Relaxed structures: Ir(001) on ZrO2(001) (baddeleyite structure)

The metal film is strained to fit the substrate, and the learned potential PET-MAD placed it. DFT then relaxed the substrate's upper half and the film's two nearest planes, with the rest of the film rigid.

The interface (60 Ir, 64 O and 32 Zr atoms), relaxed in r2SCAN+rVV10:
156
Lattice="0 10.4647 0 -10.2613 -5.2324 0 0 0 28.6368" pbc="T T F"
O -8.759 -3.71 5.5
O -8.759 1.522 5.5
O -3.629 1.522 5.5
O -3.629 6.755 5.5
O -6.431 -1.037 5.853
O -6.431 4.196 5.853
O -1.3 4.196 5.853
O -1.3 9.428 5.853
Zr -9.981 -4.991 6.418
Zr -9.981 0.241 6.418
Zr -4.851 0.241 6.418
Zr -4.851 5.473 6.418
Zr -7.605 -2.447 6.655
Zr -7.605 2.785 6.655
Zr -2.474 2.785 6.655
Zr -2.474 8.018 6.655
O -6.096 1.551 7.164
O -0.965 1.551 7.164
O -6.096 6.784 7.164
O -0.965 6.784 7.164
O -9.188 -1.32 7.59
O -4.058 -1.32 7.59
O -9.188 3.913 7.59
O -4.058 3.913 7.59
O -8.831 -4.009 8.071
O -8.831 1.223 8.071
O -3.7 1.223 8.071
O -3.7 6.456 8.071
O -6.849 -1.682 8.598
O -6.849 3.55 8.598
O -1.718 3.55 8.598
O -1.718 8.783 8.598
Zr -5.176 2.394 9.004
Zr -0.045 2.394 9.004
Zr -5.176 7.626 9.004
Zr -0.045 7.626 9.004
Zr -8.047 -0.236 9.369
Zr -2.917 -0.236 9.369
Zr -8.047 4.996 9.369
Zr -2.917 4.996 9.369
O -6.389 0.945 9.763
O -1.259 0.945 9.763
O -6.389 6.177 9.763
O -1.259 6.177 9.763
O -9.638 -1.351 10.402
O -4.507 -1.351 10.402
O -9.638 3.881 10.402
O -4.507 3.881 10.402
O -9.177 -3.904 10.683
O -9.195 1.333 10.732
O -4.047 1.344 10.686
O -4.047 6.57 10.711
O -2.128 -0.968 11.245
O -2.134 4.282 11.216
O -7.269 -0.954 11.271
O -7.279 4.282 11.265
Zr -5.611 0.249 11.661
Zr -0.484 0.225 11.653
Zr -5.609 5.449 11.659
Zr -0.511 5.467 11.672
Zr -8.488 -2.402 12.012
Zr -3.384 2.869 12.033
Zr -8.481 2.841 12.07
Zr -3.372 8.092 12.053
O -6.834 1.675 12.435
O -1.688 1.699 12.372
O -6.846 6.854 12.456
O -1.725 6.863 12.51
O -9.991 -1.241 12.977
O -4.886 -1.225 12.959
O -10.021 3.989 13.036
O -4.893 4.006 12.975
O -9.591 -3.939 13.353
O -4.468 1.351 13.351
O -4.474 6.575 13.416
O -9.603 1.325 13.484
O -2.417 3.794 13.794
O -7.721 -1.737 13.93
O -7.638 3.581 13.935
O -2.446 8.931 13.866
Zr -0.897 2.504 14.222
Zr -6.124 -2.887 14.361
Zr -6.026 2.425 14.384
Zr -0.911 7.747 14.369
Zr -8.821 -0.212 14.645
Zr -3.751 -0.168 14.607
Zr -8.82 5.057 14.647
Zr -3.635 5.125 14.636
O -7.04 0.691 14.92
O -2.162 1.115 14.933
O -7.065 5.95 15.155
O -2.022 6.316 15.231
O -4.899 -1.7 15.366
O -4.734 3.662 15.41
O -0.096 3.966 15.618
O -9.87 3.554 15.665
Ir -9.94 -3.032 16.719
Ir -7.254 0.301 16.965
Ir -4.719 0.992 16.963
Ir -2.167 1.572 16.966
Ir -9.322 2.178 17.244
Ir -10.191 4.953 17.224
Ir -7.267 5.521 17.223
Ir -1.886 6.854 17.246
Ir -5.265 -1.628 17.328
Ir -3.939 3.563 17.296
Ir -7.78 -2.279 17.374
Ir -2.591 -0.975 17.41
Ir -6.633 2.853 17.386
Ir -1.3 4.221 17.362
Ir -4.585 6.183 17.392
Ir -9.03 -4.048 19.128
Ir -8.339 3.957 19.149
Ir -0.203 5.984 19.129
Ir -0.826 8.461 19.126
Ir -7.827 1.464 19.219
Ir -5.696 4.624 19.163
Ir -2.861 5.294 19.183
Ir -6.251 7.125 19.207
Ir -3.524 7.77 19.167
Ir -9.672 -1.611 19.257
Ir -6.927 -0.884 19.287
Ir -4.255 -0.242 19.314
Ir -1.447 0.475 19.256
Ir -2.333 2.837 19.253
Ir -4.949 2.197 19.352
Ir -8.019 -2.51 21.156
Ir -5.283 -1.813 21.156
Ir -2.547 -1.115 21.156
Ir -8.703 -0.069 21.156
Ir -5.967 0.629 21.156
Ir -3.231 1.327 21.156
Ir -0.494 2.024 21.156
Ir -9.387 2.373 21.156
Ir -6.651 3.071 21.156
Ir -3.915 3.768 21.156
Ir -1.178 4.466 21.156
Ir -10.072 4.815 21.156
Ir -7.335 5.513 21.156
Ir -4.599 6.21 21.156
Ir -1.863 6.908 21.156
Ir -9.046 -4.08 23.074
Ir -9.73 -1.638 23.074
Ir -6.993 -0.941 23.074
Ir -4.257 -0.243 23.074
Ir -1.52 0.455 23.074
Ir -7.677 1.501 23.074
Ir -4.941 2.199 23.074
Ir -2.205 2.896 23.074
Ir -8.361 3.943 23.074
Ir -5.625 4.64 23.074
Ir -2.889 5.338 23.074
Ir -0.152 6.036 23.074
Ir -6.309 7.082 23.074
Ir -3.573 7.78 23.074
Ir -0.836 8.478 23.074

The strained film alone (60 Ir atoms), relaxed in r2SCAN+rVV10:
60
Lattice="0 10.4647 0 -10.2613 -5.2324 0 0 0 28.6368" pbc="T T F"
Ir -9.971 -2.989 16.916
Ir -4.678 1.007 17.02
Ir -2.16 1.629 17.037
Ir -7.126 0.299 17.062
Ir -7.739 -2.285 17.282
Ir -5.236 -1.605 17.332
Ir -2.599 -0.961 17.341
Ir -6.59 2.894 17.338
Ir -3.919 3.58 17.337
Ir -1.283 4.254 17.337
Ir -10.141 4.931 17.322
Ir -9.332 2.298 17.368
Ir -7.292 5.502 17.362
Ir -4.574 6.19 17.37
Ir -1.852 6.877 17.363
Ir -0.82 8.474 19.145
Ir -8.978 -4.052 19.181
Ir -9.728 -1.634 19.231
Ir -8.384 3.937 19.153
Ir -5.649 4.633 19.185
Ir -2.893 5.338 19.198
Ir -0.192 5.994 19.15
Ir -6.244 7.104 19.174
Ir -3.564 7.79 19.166
Ir -6.983 -0.929 19.308
Ir -4.228 -0.23 19.296
Ir -1.513 0.453 19.27
Ir -7.729 1.483 19.253
Ir -4.956 2.196 19.313
Ir -2.248 2.883 19.307
Ir -8.019 -2.51 21.156
Ir -5.283 -1.813 21.156
Ir -2.547 -1.115 21.156
Ir -8.703 -0.069 21.156
Ir -5.967 0.629 21.156
Ir -3.231 1.327 21.156
Ir -0.494 2.024 21.156
Ir -9.387 2.373 21.156
Ir -6.651 3.071 21.156
Ir -3.915 3.768 21.156
Ir -1.178 4.466 21.156
Ir -10.072 4.815 21.156
Ir -7.335 5.513 21.156
Ir -4.599 6.21 21.156
Ir -1.863 6.908 21.156
Ir -9.046 -4.08 23.074
Ir -9.73 -1.638 23.074
Ir -6.993 -0.941 23.074
Ir -4.257 -0.243 23.074
Ir -1.52 0.455 23.074
Ir -7.677 1.501 23.074
Ir -4.941 2.199 23.074
Ir -2.205 2.896 23.074
Ir -8.361 3.943 23.074
Ir -5.625 4.64 23.074
Ir -2.889 5.338 23.074
Ir -0.152 6.036 23.074
Ir -6.309 7.082 23.074
Ir -3.573 7.78 23.074
Ir -0.836 8.478 23.074

The substrate's slab alone (64 O and 32 Zr atoms), relaxed in r2SCAN+rVV10:
96
Lattice="0 10.4647 0 -10.2613 -5.2324 0 0 0 28.6368" pbc="T T F"
O -8.759 -3.71 5.5
O -8.759 1.522 5.5
O -3.629 1.522 5.5
O -3.629 6.755 5.5
O -6.431 -1.037 5.853
O -6.431 4.196 5.853
O -1.3 4.196 5.853
O -1.3 9.428 5.853
Zr -9.981 -4.991 6.418
Zr -9.981 0.241 6.418
Zr -4.851 0.241 6.418
Zr -4.851 5.473 6.418
Zr -7.605 -2.447 6.655
Zr -7.605 2.785 6.655
Zr -2.474 2.785 6.655
Zr -2.474 8.018 6.655
O -6.096 1.551 7.164
O -0.965 1.551 7.164
O -6.096 6.784 7.164
O -0.965 6.784 7.164
O -9.188 -1.32 7.59
O -4.058 -1.32 7.59
O -9.188 3.913 7.59
O -4.058 3.913 7.59
O -8.831 -4.009 8.071
O -8.831 1.223 8.071
O -3.7 1.223 8.071
O -3.7 6.456 8.071
O -6.849 -1.682 8.598
O -6.849 3.55 8.598
O -1.718 3.55 8.598
O -1.718 8.783 8.598
Zr -5.176 2.394 9.004
Zr -0.045 2.394 9.004
Zr -5.176 7.626 9.004
Zr -0.045 7.626 9.004
Zr -8.047 -0.236 9.369
Zr -2.917 -0.236 9.369
Zr -8.047 4.996 9.369
Zr -2.917 4.996 9.369
O -6.389 0.945 9.763
O -1.259 0.945 9.763
O -6.389 6.177 9.763
O -1.259 6.177 9.763
O -9.638 -1.351 10.402
O -4.507 -1.351 10.402
O -9.638 3.881 10.402
O -4.507 3.881 10.402
O -9.185 -3.903 10.714
O -9.185 1.329 10.714
O -4.054 1.329 10.714
O -4.054 6.562 10.714
O -7.26 -0.959 11.239
O -2.129 -0.959 11.239
O -7.26 4.274 11.239
O -2.129 4.274 11.239
Zr -5.622 0.237 11.675
Zr -0.491 0.237 11.675
Zr -5.622 5.469 11.675
Zr -0.491 5.469 11.675
Zr -8.484 -2.384 12.033
Zr -8.484 2.849 12.033
Zr -3.353 2.849 12.033
Zr -3.353 8.081 12.033
O -6.824 1.673 12.448
O -1.694 1.673 12.448
O -6.824 6.906 12.448
O -1.694 6.906 12.448
O -9.956 -1.216 12.957
O -4.825 -1.216 12.957
O -9.956 4.016 12.957
O -4.825 4.016 12.957
O -9.614 -3.903 13.477
O -9.614 1.33 13.477
O -4.484 1.33 13.477
O -4.484 6.562 13.477
O -7.555 -1.527 13.861
O -7.555 3.705 13.861
O -2.425 3.705 13.861
O -2.425 8.937 13.861
Zr -6.062 -2.779 14.391
Zr -6.062 2.454 14.391
Zr -0.931 2.454 14.391
Zr -0.931 7.686 14.391
Zr -8.808 -0.228 14.624
Zr -3.678 -0.228 14.624
Zr -8.808 5.005 14.624
Zr -3.678 5.005 14.624
O -7.24 1.054 15.202
O -2.109 1.054 15.202
O -7.24 6.287 15.202
O -2.109 6.287 15.202
O -10.035 -1.509 15.535
O -4.904 -1.509 15.535
O -10.035 3.724 15.535
O -4.904 3.724 15.535

The strained film alone (60 Ir atoms), relaxed in r2SCAN+rVV10:
60
Lattice="0 10.4647 0 -10.2613 -5.2324 0 0 0 28.6368" pbc="T T F"
Ir -9.406 -3.321 17.746
Ir -6.669 -2.624 17.746
Ir -3.933 -1.926 17.746
Ir -10.09 -0.88 17.746
Ir -7.354 -0.182 17.746
Ir -4.617 0.516 17.746
Ir -1.881 1.213 17.746
Ir -8.038 2.26 17.746
Ir -5.301 2.958 17.746
Ir -2.565 3.655 17.746
Ir -8.722 4.702 17.746
Ir -5.985 5.399 17.746
Ir -3.249 6.097 17.746
Ir -0.513 6.795 17.746
Ir -1.197 9.236 17.746
Ir -8.379 -1.752 19.596
Ir -5.642 -1.054 19.596
Ir -2.906 -0.356 19.596
Ir -0.17 0.341 19.596
Ir -9.063 0.69 19.596
Ir -6.326 1.388 19.596
Ir -3.59 2.086 19.596
Ir -0.854 2.783 19.596
Ir -9.747 3.132 19.596
Ir -7.01 3.83 19.596
Ir -4.274 4.527 19.596
Ir -1.538 5.225 19.596
Ir -7.694 6.271 19.596
Ir -4.958 6.969 19.596
Ir -2.222 7.667 19.596
Ir -9.405 -3.32 21.55
Ir -6.668 -2.623 21.55
Ir -3.932 -1.925 21.55
Ir -10.089 -0.879 21.55
Ir -7.353 -0.181 21.55
Ir -4.616 0.517 21.55
Ir -1.88 1.214 21.55
Ir -8.037 2.261 21.55
Ir -5.3 2.958 21.55
Ir -2.564 3.656 21.55
Ir -8.721 4.703 21.55
Ir -5.984 5.4 21.55
Ir -3.248 6.098 21.55
Ir -0.512 6.796 21.55
Ir -1.196 9.237 21.55
Ir -8.379 -1.751 23.467
Ir -5.642 -1.053 23.467
Ir -2.906 -0.355 23.467
Ir -0.17 0.342 23.467
Ir -9.063 0.691 23.467
Ir -6.326 1.389 23.467
Ir -3.59 2.086 23.467
Ir -0.854 2.784 23.467
Ir -9.747 3.133 23.467
Ir -7.011 3.83 23.467
Ir -4.274 4.528 23.467
Ir -1.538 5.226 23.467
Ir -7.695 6.272 23.467
Ir -4.958 6.97 23.467
Ir -2.222 7.668 23.467
